Relaxed structures from a DFT study of a neutral C atom on N's site in clean GaN(10-10)

They can include metastable forms and reference structures, such as a clean host or a free molecule. Learned potentials proposed many of the starting structures, and made any amorphous part.

A slab (CGa80H16N79, net moment 1 μB), relaxed in r2SCAN+rVV10 with the first 48 atoms held:
176
Lattice="12.7076 0 0 0 10.3482 0 0 0 25" pbc="T T F"
H 0 4.658 6
H 3.177 4.658 6
H 6.354 4.658 6
H 9.531 4.658 6
H 0 9.832 6
H 3.177 9.832 6
H 6.354 9.832 6
H 9.531 9.832 6
H 0 2.281 6.529
H 3.177 2.281 6.529
H 6.354 2.281 6.529
H 9.531 2.281 6.529
H 0 7.455 6.529
H 3.177 7.455 6.529
H 6.354 7.455 6.529
H 9.531 7.455 6.529
Ga 0 0 7.483
Ga 3.177 0 7.483
Ga 6.354 0 7.483
Ga 9.531 0 7.483
N 0 1.949 7.483
N 3.177 1.949 7.483
N 6.354 1.949 7.483
N 9.531 1.949 7.483
Ga 0 5.174 7.483
Ga 3.177 5.174 7.483
Ga 6.354 5.174 7.483
Ga 9.531 5.174 7.483
N 0 7.123 7.483
N 3.177 7.123 7.483
N 6.354 7.123 7.483
N 9.531 7.123 7.483
Ga 1.589 2.587 8.4
Ga 4.765 2.587 8.4
Ga 7.942 2.587 8.4
Ga 11.119 2.587 8.4
N 1.589 4.536 8.4
N 4.765 4.536 8.4
N 7.942 4.536 8.4
N 11.119 4.536 8.4
Ga 1.589 7.761 8.4
Ga 4.765 7.761 8.4
Ga 7.942 7.761 8.4
Ga 11.119 7.761 8.4
N 1.589 9.71 8.4
N 4.765 9.71 8.4
N 7.942 9.71 8.4
N 11.119 9.71 8.4
N 1.589 1.931 10.217
N 4.765 1.931 10.217
N 7.942 1.931 10.217
N 11.119 1.931 10.218
Ga 1.59 5.148 10.23
Ga 4.765 5.148 10.23
Ga 7.941 5.148 10.23
Ga 11.119 5.147 10.23
N 1.589 7.105 10.217
N 4.765 7.105 10.217
N 7.942 7.105 10.217
N 11.119 7.104 10.217
Ga 1.589 10.322 10.229
Ga 4.765 10.322 10.229
Ga 7.942 10.322 10.229
Ga 11.119 10.322 10.229
Ga 0.001 2.571 11.145
Ga 3.177 2.571 11.146
Ga 6.353 2.571 11.146
Ga 9.53 2.571 11.145
Ga 0 7.745 11.144
Ga 3.177 7.745 11.145
Ga 6.353 7.745 11.145
Ga 9.531 7.745 11.144
N 0.001 4.518 11.157
N 3.178 4.519 11.16
N 6.353 4.519 11.16
N 9.53 4.518 11.157
N 0 9.692 11.156
N 3.177 9.692 11.156
N 6.354 9.692 11.156
N 9.531 9.692 11.156
N 0.001 1.93 12.979
N 3.178 1.93 12.98
N 6.353 1.93 12.98
N 9.529 1.93 12.979
Ga 0.002 5.152 12.99
Ga 3.179 5.152 12.993
Ga 6.352 5.152 12.993
Ga 9.529 5.152 12.99
N 0 7.103 12.977
N 3.178 7.103 12.979
N 6.353 7.103 12.979
N 9.53 7.103 12.977
Ga 0 10.327 12.988
Ga 3.177 10.326 12.989
Ga 6.354 10.326 12.989
Ga 9.531 10.327 12.988
Ga 1.59 2.573 13.892
Ga 4.765 2.573 13.893
Ga 7.941 2.573 13.892
Ga 11.119 2.573 13.888
N 1.591 4.519 13.909
N 4.765 4.52 13.916
N 7.94 4.519 13.909
N 11.119 4.519 13.901
Ga 1.588 7.747 13.888
Ga 4.765 7.746 13.891
Ga 7.943 7.747 13.888
Ga 11.119 7.747 13.887
N 1.588 9.693 13.902
N 4.765 9.692 13.903
N 7.943 9.693 13.902
N 11.119 9.693 13.902
N 1.591 1.929 15.734
N 4.765 1.927 15.735
N 7.94 1.929 15.734
N 11.119 1.927 15.729
Ga 11.119 5.145 15.748
N 1.586 7.098 15.729
N 4.765 7.099 15.735
N 7.944 7.098 15.729
N 11.119 7.101 15.728
Ga 1.59 5.142 15.76
Ga 4.765 5.144 15.769
Ga 7.941 5.142 15.76
Ga 1.587 10.321 15.75
Ga 4.765 10.318 15.752
Ga 7.944 10.321 15.75
Ga 11.119 10.319 15.752
Ga -0.001 2.588 16.606
Ga 3.181 2.585 16.618
Ga 6.35 2.585 16.618
Ga 9.531 2.588 16.606
Ga -0.001 7.763 16.603
Ga 3.172 7.761 16.602
Ga 6.358 7.761 16.602
Ga 9.532 7.763 16.603
N 3.175 9.695 16.648
N 6.356 9.695 16.648
N 3.178 4.524 16.679
N 6.353 4.524 16.679
N 9.534 4.525 16.655
N 12.705 4.525 16.655
N 0 9.699 16.655
N 9.531 9.699 16.655
N 3.169 1.886 18.497
N 6.362 1.886 18.497
N 9.533 1.91 18.497
N 12.705 1.91 18.497
N 3.16 7.1 18.497
N 6.371 7.1 18.497
N 9.536 7.084 18.497
N 12.703 7.084 18.497
Ga 9.547 5.138 18.582
Ga 12.691 5.138 18.582
Ga 3.131 5.152 18.613
Ga 6.399 5.152 18.612
Ga 3.166 10.296 18.572
Ga 6.364 10.296 18.572
Ga 9.534 10.316 18.584
Ga 12.705 10.316 18.584
Ga 1.589 2.725 19.135
Ga 7.942 2.725 19.134
Ga 11.119 2.728 19.137
Ga 1.575 7.912 19.137
Ga 4.765 7.901 19.121
Ga 7.956 7.912 19.137
Ga 11.119 7.907 19.135
Ga 4.765 2.62 19.224
N 1.55 4.515 19.398
C 4.765 4.501 19.412
N 7.981 4.515 19.398
N 11.119 4.518 19.395
N 1.581 9.701 19.394
N 4.765 9.694 19.373
N 7.95 9.701 19.394
N 11.119 9.697 19.387

A slab (CGa80H16N79, net moment 1 μB), relaxed in r2SCAN+rVV10 with the first 48 atoms held:
176
Lattice="12.7076 0 0 0 10.3482 0 0 0 25" pbc="T T F"
H 0 4.658 6
H 3.177 4.658 6
H 6.354 4.658 6
H 9.531 4.658 6
H 0 9.832 6
H 3.177 9.832 6
H 6.354 9.832 6
H 9.531 9.832 6
H 0 2.281 6.529
H 3.177 2.281 6.529
H 6.354 2.281 6.529
H 9.531 2.281 6.529
H 0 7.455 6.529
H 3.177 7.455 6.529
H 6.354 7.455 6.529
H 9.531 7.455 6.529
Ga 0 0 7.483
Ga 3.177 0 7.483
Ga 6.354 0 7.483
Ga 9.531 0 7.483
N 0 1.949 7.483
N 3.177 1.949 7.483
N 6.354 1.949 7.483
N 9.531 1.949 7.483
Ga 0 5.174 7.483
Ga 3.177 5.174 7.483
Ga 6.354 5.174 7.483
Ga 9.531 5.174 7.483
N 0 7.123 7.483
N 3.177 7.123 7.483
N 6.354 7.123 7.483
N 9.531 7.123 7.483
Ga 1.589 2.587 8.4
Ga 4.765 2.587 8.4
Ga 7.942 2.587 8.4
Ga 11.119 2.587 8.4
N 1.589 4.536 8.4
N 4.765 4.536 8.4
N 7.942 4.536 8.4
N 11.119 4.536 8.4
Ga 1.589 7.761 8.4
Ga 4.765 7.761 8.4
Ga 7.942 7.761 8.4
Ga 11.119 7.761 8.4
N 1.589 9.71 8.4
N 4.765 9.71 8.4
N 7.942 9.71 8.4
N 11.119 9.71 8.4
N 1.589 1.931 10.217
N 4.765 1.931 10.217
N 7.942 1.931 10.217
N 11.119 1.931 10.217
Ga 1.589 5.148 10.229
Ga 4.765 5.148 10.229
Ga 7.942 5.148 10.229
Ga 11.12 5.148 10.229
N 1.589 7.105 10.217
N 4.765 7.105 10.217
N 7.942 7.105 10.217
N 11.119 7.105 10.217
Ga 1.589 10.322 10.23
Ga 4.765 10.322 10.23
Ga 7.942 10.322 10.23
Ga 11.12 10.322 10.23
Ga 0 2.571 11.146
Ga 3.177 2.57 11.146
Ga 6.353 2.571 11.146
Ga 9.531 2.571 11.146
Ga 0 7.746 11.145
Ga 3.177 7.745 11.145
Ga 6.353 7.746 11.145
Ga 9.531 7.746 11.144
N 0 4.518 11.157
N 3.177 4.518 11.157
N 6.353 4.518 11.157
N 9.531 4.518 11.156
N 0 9.693 11.158
N 3.177 9.692 11.158
N 6.354 9.692 11.158
N 9.531 9.693 11.157
N 0.001 1.93 12.978
N 3.177 1.929 12.978
N 6.353 1.93 12.978
N 9.531 1.93 12.98
Ga 0.001 5.152 12.989
Ga 3.177 5.151 12.989
Ga 6.353 5.151 12.989
Ga 9.531 5.152 12.987
N 0 7.103 12.978
N 3.177 7.103 12.979
N 6.353 7.103 12.978
N 9.531 7.103 12.977
Ga 0.001 10.328 12.991
Ga 3.177 10.327 12.991
Ga 6.353 10.327 12.991
Ga 9.531 10.327 12.99
Ga 1.591 2.57 13.896
Ga 4.763 2.569 13.896
Ga 7.94 2.571 13.892
Ga 11.121 2.572 13.892
N 1.589 4.518 13.905
N 4.764 4.518 13.904
N 7.942 4.518 13.902
N 11.119 4.519 13.903
Ga 1.589 7.747 13.89
Ga 4.765 7.746 13.89
Ga 7.942 7.748 13.887
Ga 11.119 7.748 13.888
N 1.589 9.692 13.907
N 4.765 9.691 13.907
N 7.942 9.693 13.905
N 11.12 9.694 13.906
N 1.589 1.928 15.73
N 4.764 1.927 15.73
N 7.941 1.928 15.734
N 11.121 1.928 15.734
Ga 7.944 5.143 15.748
Ga 11.118 5.143 15.75
N 1.585 7.097 15.732
N 4.768 7.096 15.732
N 7.943 7.1 15.729
N 11.119 7.101 15.729
Ga 1.589 5.138 15.753
Ga 4.763 5.137 15.752
Ga 1.591 10.323 15.758
Ga 4.764 10.322 15.758
Ga 7.943 10.321 15.755
Ga 11.119 10.322 15.755
Ga 0.007 2.577 16.622
Ga 6.347 2.575 16.62
Ga 9.531 2.586 16.607
N 6.355 4.516 16.65
Ga 3.177 7.749 16.606
Ga 6.356 7.766 16.602
Ga 9.531 7.764 16.603
Ga 12.706 7.768 16.603
Ga 3.176 2.556 16.669
N 3.176 4.523 16.66
N 9.53 4.525 16.656
N 12.706 4.518 16.652
N 0 9.703 16.661
N 3.177 9.684 16.657
N 6.355 9.701 16.66
N 9.531 9.7 16.659
N 6.384 1.91 18.52
N 9.531 1.906 18.501
N 12.68 1.914 18.519
N 3.177 7.058 18.501
N 6.366 7.074 18.49
N 9.531 7.084 18.496
N 12.695 7.078 18.49
C 3.175 1.92 18.592
Ga 3.171 5.109 18.577
Ga 6.375 5.133 18.555
Ga 9.53 5.143 18.582
Ga 12.687 5.136 18.563
Ga -0.001 10.314 18.594
Ga 3.179 10.283 18.606
Ga 6.356 10.31 18.593
Ga 9.531 10.311 18.589
Ga 7.958 2.732 19.142
Ga 11.105 2.733 19.142
Ga 1.584 7.863 19.136
Ga 4.771 7.863 19.134
Ga 7.946 7.9 19.136
Ga 11.116 7.903 19.137
Ga 1.567 2.704 19.21
Ga 4.789 2.688 19.211
N 1.561 4.529 19.379
N 4.789 4.518 19.369
N 7.947 4.525 19.392
N 11.111 4.526 19.392
N 4.776 9.65 19.38
N 1.58 9.651 19.379
N 7.945 9.689 19.393
N 11.118 9.692 19.393

A slab (CGa80H16N79, net moment 1 μB), relaxed in r2SCAN+rVV10 with the first 48 atoms held:
176
Lattice="12.7076 0 0 0 10.3482 0 0 0 25" pbc="T T F"
H 0 4.658 6
H 3.177 4.658 6
H 6.354 4.658 6
H 9.531 4.658 6
H 0 9.832 6
H 3.177 9.832 6
H 6.354 9.832 6
H 9.531 9.832 6
H 0 2.281 6.529
H 3.177 2.281 6.529
H 6.354 2.281 6.529
H 9.531 2.281 6.529
H 0 7.455 6.529
H 3.177 7.455 6.529
H 6.354 7.455 6.529
H 9.531 7.455 6.529
Ga 0 0 7.483
Ga 3.177 0 7.483
Ga 6.354 0 7.483
Ga 9.531 0 7.483
N 0 1.949 7.483
N 3.177 1.949 7.483
N 6.354 1.949 7.483
N 9.531 1.949 7.483
Ga 0 5.174 7.483
Ga 3.177 5.174 7.483
Ga 6.354 5.174 7.483
Ga 9.531 5.174 7.483
N 0 7.123 7.483
N 3.177 7.123 7.483
N 6.354 7.123 7.483
N 9.531 7.123 7.483
Ga 1.589 2.587 8.4
Ga 4.765 2.587 8.4
Ga 7.942 2.587 8.4
Ga 11.119 2.587 8.4
N 1.589 4.536 8.4
N 4.765 4.536 8.4
N 7.942 4.536 8.4
N 11.119 4.536 8.4
Ga 1.589 7.761 8.4
Ga 4.765 7.761 8.4
Ga 7.942 7.761 8.4
Ga 11.119 7.761 8.4
N 1.589 9.71 8.4
N 4.765 9.71 8.4
N 7.942 9.71 8.4
N 11.119 9.71 8.4
N 1.589 1.931 10.218
N 4.764 1.931 10.218
N 7.942 1.931 10.216
N 11.12 1.931 10.216
Ga 1.59 5.147 10.232
Ga 4.764 5.147 10.232
Ga 7.941 5.148 10.229
Ga 11.12 5.148 10.229
N 1.589 7.104 10.217
N 4.765 7.104 10.217
N 7.942 7.105 10.216
N 11.119 7.105 10.216
Ga 1.589 10.322 10.23
Ga 4.765 10.322 10.23
Ga 7.942 10.322 10.229
Ga 11.12 10.322 10.229
Ga 0.001 2.571 11.145
Ga 3.177 2.572 11.149
Ga 6.353 2.571 11.145
Ga 9.531 2.571 11.142
Ga 0 7.745 11.144
Ga 3.177 7.743 11.148
Ga 6.354 7.745 11.144
Ga 9.531 7.746 11.143
N 0 4.518 11.158
N 3.177 4.519 11.165
N 6.354 4.518 11.157
N 9.531 4.518 11.154
N 0 9.692 11.156
N 3.177 9.691 11.157
N 6.354 9.692 11.156
N 9.531 9.693 11.155
N -0.001 1.93 12.978
N 3.177 1.931 12.982
N 6.354 1.93 12.977
N 9.531 1.929 12.975
Ga 3.177 5.148 13.007
Ga 6.356 5.152 12.991
Ga 9.531 5.154 12.984
Ga 12.706 5.152 12.992
N 3.177 7.099 12.982
N 6.357 7.102 12.976
N 9.531 7.105 12.976
N 12.705 7.102 12.976
Ga 0.001 10.328 12.988
Ga 3.177 10.327 12.99
Ga 6.353 10.328 12.988
Ga 9.531 10.327 12.987
Ga 1.587 2.57 13.899
Ga 4.766 2.57 13.898
Ga 7.944 2.573 13.886
Ga 11.118 2.573 13.886
N 1.581 4.518 13.916
N 4.773 4.518 13.915
N 7.947 4.519 13.903
N 11.115 4.519 13.903
Ga 1.586 7.746 13.886
Ga 4.768 7.746 13.886
Ga 7.943 7.748 13.887
Ga 11.118 7.748 13.887
N 1.588 9.689 13.899
N 4.766 9.689 13.898
N 7.942 9.694 13.904
N 11.119 9.694 13.904
N 1.575 1.892 15.727
N 4.778 1.892 15.727
N 7.947 1.927 15.728
N 11.114 1.927 15.728
Ga 7.957 5.147 15.749
Ga 11.104 5.147 15.75
N 1.57 7.121 15.73
N 4.783 7.121 15.73
N 7.948 7.103 15.73
N 11.113 7.103 15.73
Ga 1.564 5.158 15.783
Ga 4.79 5.158 15.781
Ga 1.585 10.298 15.752
Ga 4.769 10.298 15.752
Ga 7.944 10.321 15.752
Ga 11.117 10.321 15.752
Ga 0 2.586 16.593
Ga 3.177 2.554 16.599
Ga 6.354 2.586 16.593
Ga 9.53 2.591 16.605
Ga 3.177 7.745 16.6
Ga 6.364 7.77 16.605
Ga 9.53 7.767 16.607
Ga 12.697 7.77 16.605
C 3.178 4.501 16.653
N 6.39 4.523 16.66
N 9.531 4.525 16.667
N 12.672 4.523 16.661
N 3.177 9.685 16.662
N 6.362 9.7 16.663
N 9.53 9.702 16.66
N 12.698 9.7 16.664
N 3.176 1.875 18.52
N 6.357 1.914 18.497
N 9.53 1.912 18.503
N 12.703 1.914 18.497
N 3.176 7.107 18.527
N 6.358 7.082 18.504
N 9.53 7.084 18.505
N 12.702 7.082 18.504
Ga 6.373 5.14 18.566
Ga 9.53 5.139 18.594
Ga 12.687 5.139 18.568
Ga 3.174 5.182 18.649
Ga 3.176 10.291 18.591
Ga 6.358 10.316 18.584
Ga 9.53 10.315 18.586
Ga 12.702 10.316 18.584
Ga 1.595 2.713 19.106
Ga 4.757 2.712 19.104
Ga 7.943 2.732 19.136
Ga 11.117 2.732 19.137
Ga 1.574 7.914 19.139
Ga 4.779 7.914 19.139
Ga 7.945 7.907 19.14
Ga 11.116 7.907 19.14
N 1.58 4.515 19.373
N 4.771 4.516 19.368
N 7.942 4.522 19.404
N 11.117 4.522 19.405
N 1.579 9.701 19.397
N 4.773 9.7 19.397
N 7.943 9.698 19.392
N 11.117 9.698 19.392

A slab (CGa80H16N79, net moment 1 μB), relaxed in r2SCAN+rVV10 with the first 48 atoms held:
176
Lattice="12.7076 0 0 0 10.3482 0 0 0 25" pbc="T T F"
H 0 4.658 6
H 3.177 4.658 6
H 6.354 4.658 6
H 9.531 4.658 6
H 0 9.832 6
H 3.177 9.832 6
H 6.354 9.832 6
H 9.531 9.832 6
H 0 2.281 6.529
H 3.177 2.281 6.529
H 6.354 2.281 6.529
H 9.531 2.281 6.529
H 0 7.455 6.529
H 3.177 7.455 6.529
H 6.354 7.455 6.529
H 9.531 7.455 6.529
Ga 0 0 7.483
Ga 3.177 0 7.483
Ga 6.354 0 7.483
Ga 9.531 0 7.483
N 0 1.949 7.483
N 3.177 1.949 7.483
N 6.354 1.949 7.483
N 9.531 1.949 7.483
Ga 0 5.174 7.483
Ga 3.177 5.174 7.483
Ga 6.354 5.174 7.483
Ga 9.531 5.174 7.483
N 0 7.123 7.483
N 3.177 7.123 7.483
N 6.354 7.123 7.483
N 9.531 7.123 7.483
Ga 1.589 2.587 8.4
Ga 4.765 2.587 8.4
Ga 7.942 2.587 8.4
Ga 11.119 2.587 8.4
N 1.589 4.536 8.4
N 4.765 4.536 8.4
N 7.942 4.536 8.4
N 11.119 4.536 8.4
Ga 1.589 7.761 8.4
Ga 4.765 7.761 8.4
Ga 7.942 7.761 8.4
Ga 11.119 7.761 8.4
N 1.589 9.71 8.4
N 4.765 9.71 8.4
N 7.942 9.71 8.4
N 11.119 9.71 8.4
N 1.584 1.93 10.213
N 4.765 1.931 10.214
N 7.947 1.93 10.213
N 11.119 1.931 10.219
Ga 1.587 5.148 10.23
Ga 4.765 5.147 10.23
Ga 7.944 5.148 10.23
Ga 11.119 5.147 10.231
N 1.588 7.105 10.218
N 4.765 7.104 10.218
N 7.943 7.105 10.218
N 11.119 7.105 10.219
Ga 1.588 10.322 10.23
Ga 4.765 10.322 10.23
Ga 7.943 10.322 10.23
Ga 11.119 10.323 10.231
Ga 0 2.57 11.149
Ga 3.173 2.571 11.137
Ga 6.358 2.571 11.137
Ga 9.531 2.57 11.149
Ga 0 7.746 11.147
Ga 3.177 7.744 11.145
Ga 6.354 7.744 11.145
Ga 9.531 7.746 11.147
N 0 4.519 11.16
N 3.176 4.519 11.156
N 6.355 4.519 11.156
N 9.531 4.518 11.16
N 0 9.693 11.16
N 3.177 9.69 11.158
N 6.354 9.69 11.158
N 9.531 9.693 11.16
N -0.001 1.931 12.984
N 3.165 1.929 12.957
N 6.365 1.929 12.958
N 9.531 1.931 12.984
Ga 3.175 5.147 12.991
Ga 6.356 5.146 12.991
Ga 0 5.15 12.993
Ga 9.531 5.15 12.993
N 0 7.104 12.982
N 3.174 7.102 12.981
N 6.357 7.102 12.981
N 9.531 7.103 12.982
Ga 0 10.329 12.993
Ga 3.174 10.33 12.989
Ga 6.357 10.33 12.989
Ga 9.531 10.329 12.993
Ga 1.592 2.568 13.901
Ga 4.765 2.551 13.884
Ga 7.938 2.567 13.901
Ga 11.119 2.572 13.898
N 1.588 4.517 13.911
N 4.765 4.523 13.904
N 7.943 4.517 13.911
N 11.119 4.52 13.911
Ga 1.587 7.749 13.893
Ga 4.766 7.73 13.893
Ga 7.944 7.748 13.893
Ga 11.119 7.748 13.893
N 1.589 9.695 13.912
N 4.766 9.684 13.905
N 7.942 9.694 13.912
N 11.119 9.694 13.911
N 1.557 1.928 15.748
N 7.974 1.927 15.748
N 11.119 1.927 15.741
N 1.586 7.103 15.737
N 4.766 7.09 15.74
N 7.946 7.101 15.736
N 11.119 7.103 15.735
C 4.764 1.979 15.76
Ga 1.582 5.143 15.759
Ga 4.765 5.116 15.766
Ga 7.948 5.141 15.759
Ga 11.119 5.147 15.759
Ga 1.582 10.325 15.762
Ga 4.768 10.277 15.76
Ga 7.95 10.323 15.762
Ga 11.12 10.321 15.762
Ga 3.15 2.571 16.64
Ga 6.381 2.567 16.641
Ga 9.542 2.591 16.624
Ga 12.696 2.591 16.624
Ga 3.176 7.748 16.615
Ga 6.356 7.747 16.615
Ga 9.534 7.764 16.614
Ga 12.705 7.765 16.614
N 3.162 4.529 16.677
N 6.368 4.526 16.677
N 9.535 4.528 16.668
N 12.703 4.529 16.668
N 3.171 9.697 16.671
N 6.362 9.694 16.672
N 9.534 9.698 16.669
N 12.706 9.699 16.669
N 9.534 1.911 18.522
N 12.704 1.912 18.522
N 3.177 7.082 18.51
N 6.354 7.081 18.51
N 9.535 7.083 18.507
N 12.704 7.083 18.506
N 3.152 1.907 18.563
N 6.379 1.907 18.564
Ga 3.171 5.135 18.603
Ga 6.359 5.134 18.603
Ga 9.535 5.14 18.593
Ga 12.703 5.14 18.593
Ga -0.001 10.314 18.598
Ga 3.172 10.315 18.61
Ga 6.36 10.314 18.611
Ga 9.532 10.313 18.599
Ga 4.765 2.714 19.14
Ga 1.585 7.897 19.143
Ga 4.766 7.901 19.142
Ga 7.947 7.896 19.144
Ga 11.119 7.905 19.146
Ga 1.575 2.734 19.181
Ga 7.956 2.733 19.182
Ga 11.119 2.73 19.158
N 1.581 4.531 19.406
N 4.765 4.511 19.381
N 7.95 4.531 19.406
N 11.119 4.523 19.401
N 1.584 9.686 19.4
N 4.766 9.691 19.394
N 7.948 9.685 19.401
N 11.12 9.695 19.401

A slab (CGa80H16N79, net moment 1 μB), relaxed in r2SCAN+rVV10 with the first 48 atoms held:
176
Lattice="12.7076 0 0 0 10.3482 0 0 0 25" pbc="T T F"
H 0 4.658 6
H 3.177 4.658 6
H 6.354 4.658 6
H 9.531 4.658 6
H 0 9.832 6
H 3.177 9.832 6
H 6.354 9.832 6
H 9.531 9.832 6
H 0 2.281 6.529
H 3.177 2.281 6.529
H 6.354 2.281 6.529
H 9.531 2.281 6.529
H 0 7.455 6.529
H 3.177 7.455 6.529
H 6.354 7.455 6.529
H 9.531 7.455 6.529
Ga 0 0 7.483
Ga 3.177 0 7.483
Ga 6.354 0 7.483
Ga 9.531 0 7.483
N 0 1.949 7.483
N 3.177 1.949 7.483
N 6.354 1.949 7.483
N 9.531 1.949 7.483
Ga 0 5.174 7.483
Ga 3.177 5.174 7.483
Ga 6.354 5.174 7.483
Ga 9.531 5.174 7.483
N 0 7.123 7.483
N 3.177 7.123 7.483
N 6.354 7.123 7.483
N 9.531 7.123 7.483
Ga 1.589 2.587 8.4
Ga 4.765 2.587 8.4
Ga 7.942 2.587 8.4
Ga 11.119 2.587 8.4
N 1.589 4.536 8.4
N 4.765 4.536 8.4
N 7.942 4.536 8.4
N 11.119 4.536 8.4
Ga 1.589 7.761 8.4
Ga 4.765 7.761 8.4
Ga 7.942 7.761 8.4
Ga 11.119 7.761 8.4
N 1.589 9.71 8.4
N 4.765 9.71 8.4
N 7.942 9.71 8.4
N 11.119 9.71 8.4
N 1.583 1.93 10.206
N 4.771 1.929 10.205
N 7.945 1.924 10.215
N 11.117 1.924 10.215
Ga 7.943 5.14 10.231
Ga 11.118 5.14 10.231
Ga 1.583 5.152 10.227
Ga 4.77 5.152 10.227
N 1.587 7.112 10.22
N 4.766 7.111 10.219
N 7.942 7.098 10.217
N 11.119 7.098 10.217
Ga 1.59 10.326 10.237
Ga 4.764 10.325 10.237
Ga 7.943 10.317 10.232
Ga 11.119 10.317 10.232
Ga 3.177 2.601 11.138
Ga 6.356 2.557 11.146
Ga 9.531 2.559 11.148
Ga 12.706 2.557 11.147
N 3.177 4.548 11.136
Ga 6.357 7.738 11.149
Ga 9.531 7.735 11.148
Ga 12.704 7.739 11.149
N 0 4.507 11.156
N 6.354 4.507 11.156
N 9.531 4.507 11.159
Ga 3.177 7.73 11.161
N 0 9.685 11.16
N 3.177 9.696 11.179
N 6.354 9.684 11.16
N 9.531 9.682 11.159
C 3.175 1.931 12.968
N 6.398 1.902 12.978
N 9.53 1.908 12.98
N 12.662 1.903 12.979
Ga 3.176 5.113 12.991
Ga 6.36 5.127 12.99
Ga 9.53 5.135 12.993
Ga 12.7 5.128 12.99
N 3.177 7.074 12.989
N 6.358 7.078 12.979
N 9.53 7.085 12.98
N 12.702 7.08 12.979
Ga 6.36 10.301 12.997
Ga 9.531 10.306 12.995
Ga 12.702 10.302 12.998
Ga 3.178 10.277 13.054
Ga 1.544 2.523 13.883
Ga 4.81 2.521 13.883
Ga 7.959 2.55 13.901
Ga 11.102 2.55 13.902
N 1.578 4.491 13.909
N 4.773 4.488 13.909
N 7.946 4.496 13.912
N 11.114 4.497 13.912
Ga 1.582 7.703 13.902
Ga 4.772 7.702 13.903
Ga 7.944 7.722 13.898
Ga 11.117 7.722 13.898
N 1.571 9.643 13.925
N 4.784 9.642 13.925
N 7.946 9.665 13.914
N 11.115 9.666 13.914
N 1.571 1.893 15.747
N 4.781 1.892 15.746
N 7.947 1.897 15.743
N 11.113 1.897 15.743
N 1.586 7.061 15.744
N 4.767 7.06 15.744
N 7.943 7.071 15.74
N 11.117 7.072 15.74
Ga 1.586 5.104 15.764
Ga 4.766 5.103 15.764
Ga 7.943 5.115 15.762
Ga 11.117 5.116 15.763
Ga 1.581 10.285 15.77
Ga 4.772 10.284 15.77
Ga 7.944 10.288 15.764
Ga 11.117 10.288 15.764
Ga 3.176 2.548 16.597
Ga 6.362 2.555 16.623
Ga 9.53 2.557 16.625
Ga 12.698 2.556 16.623
Ga 3.176 7.726 16.614
Ga 6.355 7.728 16.618
Ga 9.53 7.732 16.618
Ga 12.705 7.728 16.618
N 3.176 4.485 16.661
N 6.357 4.491 16.667
N 9.53 4.494 16.668
N 12.703 4.492 16.668
N 3.176 9.664 16.663
N 6.359 9.664 16.673
N 9.53 9.668 16.671
N 12.702 9.664 16.673
N 3.176 1.872 18.501
N 6.357 1.873 18.517
N 9.53 1.875 18.52
N 12.703 1.874 18.518
N 3.176 7.046 18.508
N 6.354 7.048 18.513
N 9.53 7.05 18.512
N 12.706 7.048 18.513
Ga 3.176 5.101 18.591
Ga 6.354 5.103 18.597
Ga 9.53 5.105 18.596
Ga 12.706 5.103 18.597
Ga 3.176 10.276 18.593
Ga 6.355 10.276 18.6
Ga 9.53 10.277 18.601
Ga 12.705 10.277 18.6
Ga 1.59 2.691 19.139
Ga 4.763 2.691 19.139
Ga 1.588 7.867 19.145
Ga 4.764 7.866 19.145
Ga 7.942 7.867 19.149
Ga 11.118 7.867 19.15
Ga 7.942 2.695 19.156
Ga 11.118 2.695 19.156
N 1.588 4.483 19.391
N 4.764 4.483 19.391
N 7.942 4.487 19.399
N 11.118 4.487 19.399
N 1.589 9.658 19.394
N 4.764 9.658 19.394
N 7.943 9.658 19.403
N 11.118 9.658 19.403
